Relaxed structures: R-3m YOF(0001) on R-3m RbLuS2(0001)

2 cells of YOF(0001) on 2 of RbLuS2(0001), with [1-210] along [11-20]; the film is strained by +4.3% and +4.3% in the plane and −3.6% along its normal. The learned potential PET-MAD placed the film on the substrate, for up to three pairs of terminations. DFT then relaxed up to 6 Å on each side of the interface, with the rest of the substrate held and the rest of the film rigid, and the same atoms of each slab alone.

The interface (12 F, 6 Lu, 12 O, 6 Rb, 12 S and 12 Y atoms), relaxed in r2SCAN+rVV10:
60
Lattice="-1.9743 3.4196 0 -5.9229 -3.4196 0 0 0 56" pbc="T T F"
Rb -3.97 -0.012 7.425
S -5.932 -1.142 9.503
S -1.976 -1.139 9.494
Lu -1.967 1.144 10.937
Lu -3.973 -2.29 10.957
S -3.946 0.004 12.404
S -0.012 -0.004 12.405
Rb -5.923 -1.14 14.723
Rb -1.974 -1.14 14.723
S -3.949 -2.28 17.081
S -1.974 1.14 17.081
Lu -3.949 0 18.523
Lu 0 0 18.523
S -5.923 -1.14 19.965
S -1.974 -1.14 19.965
Rb -3.949 -2.28 22.323
Rb -1.974 1.14 22.323
S -5.918 -3.414 24.673
S -3.951 0.002 24.687
Lu -5.941 -1.147 26.125
Lu -1.952 -1.124 26.119
S -3.96 -2.283 27.552
S -1.959 1.152 27.568
Rb -3.946 0.006 29.572
F -1.992 -1.143 31.736
F -5.826 -1.077 31.843
Y -1.915 1.181 32.731
Y -3.91 -2.251 32.762
O -5.9 -3.399 33.246
O -3.876 0.049 33.265
O -3.91 -2.25 34.936
O -1.915 1.181 34.935
Y -5.881 -3.388 35.447
Y -3.893 0.039 35.446
F -5.869 -1.102 36.425
F -1.929 -1.107 36.416
F -5.874 -3.384 37.804
F -3.9 0.035 37.804
Y -5.874 -1.104 38.781
Y -1.925 -1.104 38.781
O -3.898 -2.245 39.282
O -1.924 1.175 39.282
O -5.875 -1.105 41.001
O -1.926 -1.105 41.001
Y -3.9 -2.245 41.503
Y -1.926 1.174 41.503
F -5.874 -3.385 42.48
F -3.9 0.035 42.48
F -3.9 -2.244 43.853
F -1.926 1.175 43.853
Y -5.872 -3.38 44.844
Y -3.897 0.04 44.844
O -5.872 -1.105 45.356
O -1.923 -1.105 45.356
O -5.874 -3.386 47.033
O -3.9 0.033 47.033
Y -5.87 -1.107 47.552
Y -1.921 -1.107 47.552
F -3.902 -2.247 48.52
F -1.928 1.172 48.52

The strained slab of R-3m YOF(0001) alone (12 F, 12 O and 12 Y atoms), relaxed in r2SCAN+rVV10:
36
Lattice="-1.9743 3.4196 0 -5.9229 -3.4196 0 0 0 30.24" pbc="T T F"
F -5.874 -1.101 6.757
F -1.928 -1.102 6.756
Y -3.901 -2.242 7.724
Y -1.928 1.177 7.725
O -5.876 -3.382 8.237
O -3.9 0.039 8.237
O -3.902 -2.242 9.914
O -1.927 1.178 9.915
Y -5.876 -3.381 10.426
Y -3.902 0.039 10.427
F -5.875 -1.101 11.405
F -1.928 -1.101 11.405
F -5.876 -3.38 12.79
F -3.902 0.039 12.79
Y -5.876 -1.101 13.767
Y -1.927 -1.101 13.767
O -3.9 -2.241 14.268
O -1.926 1.179 14.268
O -5.877 -1.101 15.987
O -1.928 -1.101 15.987
Y -3.902 -2.242 16.489
Y -1.928 1.178 16.489
F -5.876 -3.381 17.466
F -3.901 0.038 17.466
F -3.902 -2.241 18.839
F -1.927 1.179 18.839
Y -5.873 -3.376 19.83
Y -3.899 0.043 19.83
O -5.873 -1.101 20.342
O -1.925 -1.101 20.342
O -5.876 -3.383 22.019
O -3.901 0.037 22.019
Y -5.872 -1.103 22.538
Y -1.923 -1.103 22.538
F -3.904 -2.243 23.506
F -1.929 1.176 23.506
